Relaxed crystal structures

Mn2Co4BeSi (P4/mmm), relaxed in r2SCAN:
{"group": "P4/mmm", "cell": {"a": 3.898, "c": 5.48}, "sites": [["Si", "1a", 0, 0, 0], ["Mn", "1c", 0.5, 0.5, 0], ["Mn", "1b", 0, 0, 0.5], ["Be", "1d", 0.5, 0.5, 0.5], ["Co", "4i", 0, 0.5, 0.2509]]}

MnCo4SiB2 (I4/mcm), relaxed in r2SCAN:
{"group": "I4/mcm", "cell": {"a": 5.558, "c": 9.989}, "sites": [["Co", "16l", 0.1734, 0.6734, 0.1341], ["Mn", "4c", 0, 0, 0], ["Si", "4a", 0, 0, 0.25], ["B", "8h", 0.6163, 0.1163, 0]]}

MnCo5BeSi (P4/mmm), relaxed in r2SCAN:
{"group": "P4/mmm", "cell": {"a": 3.896, "c": 5.523}, "sites": [["Si", "1a", 0, 0, 0], ["Mn", "1c", 0.5, 0.5, 0], ["Co", "1b", 0, 0, 0.5], ["Be", "1d", 0.5, 0.5, 0.5], ["Co", "4i", 0, 0.5, 0.2593]]}

Mn2Co4SiB (P4/mmm), relaxed in r2SCAN:
{"group": "P4/mmm", "cell": {"a": 3.854, "c": 5.465}, "sites": [["Si", "1a", 0, 0, 0], ["Mn", "1c", 0.5, 0.5, 0], ["Mn", "1b", 0, 0, 0.5], ["B", "1d", 0.5, 0.5, 0.5], ["Co", "4i", 0, 0.5, 0.2599]]}

Mn2Co13Be3Si2 (I4/mmm), relaxed in r2SCAN:
{"group": "I4/mmm", "cell": {"a": 3.889, "c": 27.452}, "sites": [["Be", "2a", 0, 0, 0], ["Co", "2b", 0, 0, 0.5], ["Co", "8g", 0, 0.5, 0.0488], ["Co", "4e", 0, 0, 0.0968], ["Be", "4e", 0, 0, 0.4011], ["Co", "8g", 0, 0.5, 0.1461], ["Si", "4e", 0, 0, 0.1991], ["Mn", "4e", 0, 0, 0.3021], ["Co", "4d", 0, 0.5, 0.25]]}

Mn2Co13Be3Si2 (I4/mmm), relaxed in PBE:
{"group": "I4/mmm", "cell": {"a": 3.91, "c": 27.483}, "sites": [["Be", "2a", 0, 0, 0], ["Co", "2b", 0, 0, 0.5], ["Co", "8g", 0, 0.5, 0.0488], ["Co", "4e", 0, 0, 0.0954], ["Be", "4e", 0, 0, 0.4014], ["Co", "8g", 0, 0.5, 0.1467], ["Si", "4e", 0, 0, 0.1982], ["Mn", "4e", 0, 0, 0.3026], ["Co", "4d", 0, 0.5, 0.25]]}
